Relaxed structures: R-3m Bi2Te3(0001) on P63/mmc K3As(10-10)

7 cells of Bi2Te3(0001) on 2 of K3As(10-10), with [5-4-10] along [1-210]; the film is strained by +1.0% and −1.0% in the plane and +0.1% along its normal. The learned potential PET-MAD placed the film on the substrate, for up to three pairs of terminations. DFT then relaxed up to 6 Å on each side of the interface, with the rest of the substrate held and the rest of the film rigid, and the same atoms of each slab alone.

The interface (20 As, 42 Bi, 60 K and 63 Te atoms), relaxed in r2SCAN+rVV10:
185
Lattice="-11.5095 0 0 -5.7547 -10.17 0 0 0 69.12" pbc="T T F"
K -8.633 -2.538 6.691
K -2.878 -2.538 6.691
K -11.515 -9.411 8.291
K -5.76 -9.411 8.291
K -11.517 -5.848 8.288
K -5.762 -5.848 8.288
As -11.519 -2.545 8.51
As -5.764 -2.545 8.51
As -14.395 -7.634 9.91
As -8.641 -7.634 9.91
K -8.644 -4.262 10.073
K -2.889 -4.262 10.073
K -8.638 -0.826 10.079
K -2.883 -0.826 10.079
K -11.514 -7.631 11.626
K -5.76 -7.631 11.626
K -11.512 -2.551 11.78
K -5.757 -2.551 11.78
K -14.387 -9.337 13.36
K -8.632 -9.337 13.36
K -14.387 -5.918 13.36
K -8.632 -5.918 13.36
As -8.632 -2.542 13.36
As -2.877 -2.542 13.36
As -11.51 -7.628 15.021
As -5.755 -7.628 15.021
K -11.509 -4.252 15.021
K -5.755 -4.252 15.021
K -11.509 -0.833 15.021
K -5.755 -0.833 15.021
K -14.387 -7.628 16.682
K -8.632 -7.628 16.682
K -8.632 -2.542 16.682
K -2.877 -2.542 16.682
K -11.51 -9.337 18.343
K -5.755 -9.337 18.343
K -11.509 -5.918 18.343
K -5.755 -5.918 18.343
As -11.509 -2.542 18.343
As -5.755 -2.542 18.343
As -14.387 -7.628 20.005
As -8.632 -7.628 20.005
K -8.632 -4.252 20.005
K -2.877 -4.252 20.005
K -8.632 -0.833 20.005
K -2.877 -0.833 20.005
K -11.51 -7.628 21.666
K -5.755 -7.628 21.666
K -11.509 -2.542 21.666
K -5.755 -2.542 21.666
K -14.387 -9.337 23.327
K -8.632 -9.337 23.327
K -14.387 -5.918 23.327
K -8.632 -5.918 23.327
As -8.632 -2.542 23.327
As -2.877 -2.542 23.327
As -11.51 -7.628 24.989
As -5.755 -7.628 24.989
K -11.509 -4.252 24.989
K -5.755 -4.252 24.989
K -11.509 -0.833 24.989
K -5.755 -0.833 24.989
K -14.387 -7.6 26.579
K -8.639 -7.612 26.579
K -8.644 -2.619 26.899
K -2.865 -2.435 26.869
K -11.439 -9.346 28.265
K -5.853 -5.779 28.281
K -5.801 -9.312 28.35
K -11.476 -5.793 28.418
As -5.746 -2.48 28.419
As -11.517 -2.466 28.486
As -14.409 -7.54 29.737
As -8.65 -7.534 29.772
K -2.9 -4.21 30.339
K -8.682 -0.705 30.337
K -2.737 -0.55 30.816
K -8.795 -4.37 30.878
K -11.618 -7.882 31.496
K -5.709 -7.211 31.463
Te -14.438 -7.527 33.666
Te -6.228 -4.613 33.806
Te -2.107 -3.171 33.783
Te -9.504 -1.735 33.789
Te -5.387 -0.299 33.782
Te -7.093 -9.06 33.864
Te -10.277 -6.004 33.874
Bi -13.637 -9.94 35.483
Bi -12.814 -5.635 35.519
Bi -4.552 -2.728 35.536
Bi -9.539 -8.529 35.56
Bi -5.363 -7.085 35.562
Bi -8.651 -4.124 35.619
Bi -11.965 -1.276 35.551
Te -16.097 -9.485 37.512
Te -12.018 -8.011 37.518
Te -7.878 -6.575 37.52
Te -3.792 -5.114 37.515
Te -11.181 -3.682 37.542
Te -7.048 -2.17 37.532
Te -2.949 -0.759 37.514
Bi -7.088 -8.975 39.592
Bi -14.487 -7.522 39.592
Bi -10.377 -6.069 39.592
Bi -6.266 -4.616 39.592
Bi -2.156 -3.163 39.592
Bi -9.555 -1.71 39.592
Bi -5.444 -0.258 39.592
Te -13.679 -9.939 41.314
Te -9.569 -8.486 41.314
Te -5.458 -7.033 41.314
Te -12.857 -5.58 41.314
Te -8.746 -4.128 41.314
Te -4.636 -2.675 41.314
Te -12.035 -1.222 41.314
Te -16.106 -9.474 44.329
Te -11.995 -8.021 44.329
Te -7.885 -6.568 44.329
Te -3.774 -5.115 44.329
Te -11.173 -3.662 44.329
Te -7.063 -2.209 44.329
Te -2.952 -0.756 44.329
Bi -7.072 -8.981 46.047
Bi -14.471 -7.528 46.047
Bi -10.361 -6.075 46.047
Bi -6.25 -4.622 46.047
Bi -2.14 -3.17 46.047
Bi -9.539 -1.717 46.047
Bi -5.428 -0.264 46.047
Te -13.656 -9.948 48.088
Te -9.545 -8.496 48.088
Te -5.435 -7.043 48.088
Te -12.834 -5.59 48.088
Te -8.723 -4.137 48.088
Te -4.612 -2.684 48.088
Te -12.011 -1.231 48.088
Bi -16.131 -9.459 50.13
Bi -12.021 -8.006 50.13
Bi -7.91 -6.553 50.13
Bi -3.8 -5.1 50.13
Bi -11.199 -3.647 50.13
Bi -7.088 -2.195 50.13
Bi -2.978 -0.742 50.13
Te -7.102 -8.97 51.853
Te -14.501 -7.518 51.853
Te -10.391 -6.065 51.853
Te -6.28 -4.612 51.853
Te -2.17 -3.159 51.853
Te -9.569 -1.706 51.853
Te -5.458 -0.253 51.853
Te -13.639 -9.958 54.867
Te -9.529 -8.505 54.867
Te -5.418 -7.052 54.867
Te -12.817 -5.599 54.867
Te -8.707 -4.146 54.867
Te -4.596 -2.694 54.867
Te -11.995 -1.241 54.867
Bi -16.116 -9.465 56.585
Bi -12.005 -8.012 56.585
Bi -7.894 -6.56 56.585
Bi -3.784 -5.107 56.585
Bi -11.183 -3.654 56.585
Bi -7.072 -2.201 56.585
Bi -2.962 -0.748 56.585
Te -7.091 -8.968 58.62
Te -14.49 -7.515 58.62
Te -10.38 -6.063 58.62
Te -6.269 -4.61 58.62
Te -2.159 -3.157 58.62
Te -9.557 -1.704 58.62
Te -5.447 -0.251 58.62
Bi -13.685 -9.923 60.687
Bi -9.575 -8.47 60.687
Bi -5.464 -7.017 60.687
Bi -12.863 -5.564 60.687
Bi -8.753 -4.111 60.687
Bi -4.642 -2.659 60.687
Bi -12.041 -1.206 60.687
Te -16.168 -9.431 62.395
Te -12.058 -7.978 62.395
Te -7.947 -6.525 62.395
Te -3.837 -5.072 62.395
Te -11.236 -3.619 62.395
Te -7.125 -2.166 62.395
Te -3.015 -0.714 62.395

The strained slab of R-3m Bi2Te3(0001) alone (42 Bi and 63 Te atoms), relaxed in r2SCAN+rVV10:
105
Lattice="-11.5095 0 0 -5.7547 -10.17 0 0 0 43.2" pbc="T T F"
Te -7.042 -8.997 7.312
Te -14.441 -7.543 7.312
Te -10.33 -6.091 7.312
Te -6.219 -4.638 7.311
Te -2.109 -3.186 7.312
Te -9.508 -1.732 7.311
Te -5.398 -0.28 7.311
Bi -13.631 -9.953 9.014
Bi -9.521 -8.501 9.014
Bi -5.411 -7.047 9.014
Bi -12.809 -5.595 9.015
Bi -8.699 -4.142 9.014
Bi -4.588 -2.689 9.014
Bi -11.987 -1.237 9.014
Te -16.118 -9.46 11.058
Te -12.007 -8.007 11.059
Te -7.897 -6.554 11.059
Te -3.786 -5.101 11.058
Te -11.185 -3.649 11.059
Te -7.074 -2.196 11.058
Te -2.964 -0.743 11.059
Bi -7.097 -8.959 13.101
Bi -14.496 -7.506 13.101
Bi -10.385 -6.053 13.101
Bi -6.275 -4.6 13.101
Bi -2.164 -3.147 13.101
Bi -9.563 -1.694 13.101
Bi -5.453 -0.242 13.101
Te -13.688 -9.923 14.823
Te -9.577 -8.47 14.823
Te -5.467 -7.018 14.823
Te -12.866 -5.565 14.823
Te -8.755 -4.112 14.823
Te -4.645 -2.659 14.823
Te -12.044 -1.206 14.823
Te -16.114 -9.458 17.837
Te -12.004 -8.005 17.837
Te -7.893 -6.552 17.837
Te -3.783 -5.099 17.837
Te -11.182 -3.646 17.837
Te -7.071 -2.193 17.837
Te -2.961 -0.741 17.837
Bi -7.081 -8.965 19.556
Bi -14.48 -7.512 19.556
Bi -10.369 -6.059 19.556
Bi -6.259 -4.607 19.556
Bi -2.148 -3.154 19.556
Bi -9.547 -1.701 19.556
Bi -5.437 -0.248 19.556
Te -13.664 -9.933 21.597
Te -9.554 -8.48 21.597
Te -5.443 -7.027 21.597
Te -12.842 -5.574 21.597
Te -8.732 -4.121 21.597
Te -4.621 -2.668 21.597
Te -12.02 -1.216 21.597
Bi -16.14 -9.443 23.639
Bi -12.03 -7.99 23.639
Bi -7.919 -6.537 23.639
Bi -3.809 -5.085 23.639
Bi -11.207 -3.632 23.639
Bi -7.097 -2.179 23.639
Bi -2.986 -0.726 23.639
Te -7.111 -8.955 25.361
Te -14.51 -7.502 25.361
Te -10.399 -6.049 25.361
Te -6.289 -4.596 25.361
Te -2.178 -3.143 25.361
Te -9.577 -1.69 25.361
Te -5.467 -0.237 25.361
Te -13.648 -9.942 28.375
Te -9.537 -8.489 28.375
Te -5.427 -7.036 28.375
Te -12.826 -5.583 28.375
Te -8.715 -4.131 28.375
Te -4.605 -2.678 28.375
Te -12.004 -1.225 28.375
Bi -16.124 -9.45 30.094
Bi -12.014 -7.997 30.094
Bi -7.903 -6.544 30.094
Bi -3.793 -5.091 30.094
Bi -11.191 -3.638 30.094
Bi -7.081 -2.185 30.094
Bi -2.97 -0.732 30.094
Te -7.1 -8.953 32.128
Te -14.499 -7.5 32.128
Te -10.388 -6.047 32.128
Te -6.278 -4.594 32.128
Te -2.167 -3.141 32.128
Te -9.566 -1.688 32.128
Te -5.456 -0.235 32.128
Bi -13.694 -9.907 34.195
Bi -9.583 -8.454 34.195
Bi -5.473 -7.001 34.195
Bi -12.872 -5.549 34.195
Bi -8.761 -4.096 34.195
Bi -4.651 -2.643 34.195
Bi -12.05 -1.19 34.195
Te -16.177 -9.415 35.903
Te -12.066 -7.962 35.903
Te -7.956 -6.509 35.903
Te -3.845 -5.056 35.903
Te -11.244 -3.603 35.903
Te -7.134 -2.151 35.903
Te -3.023 -0.698 35.903
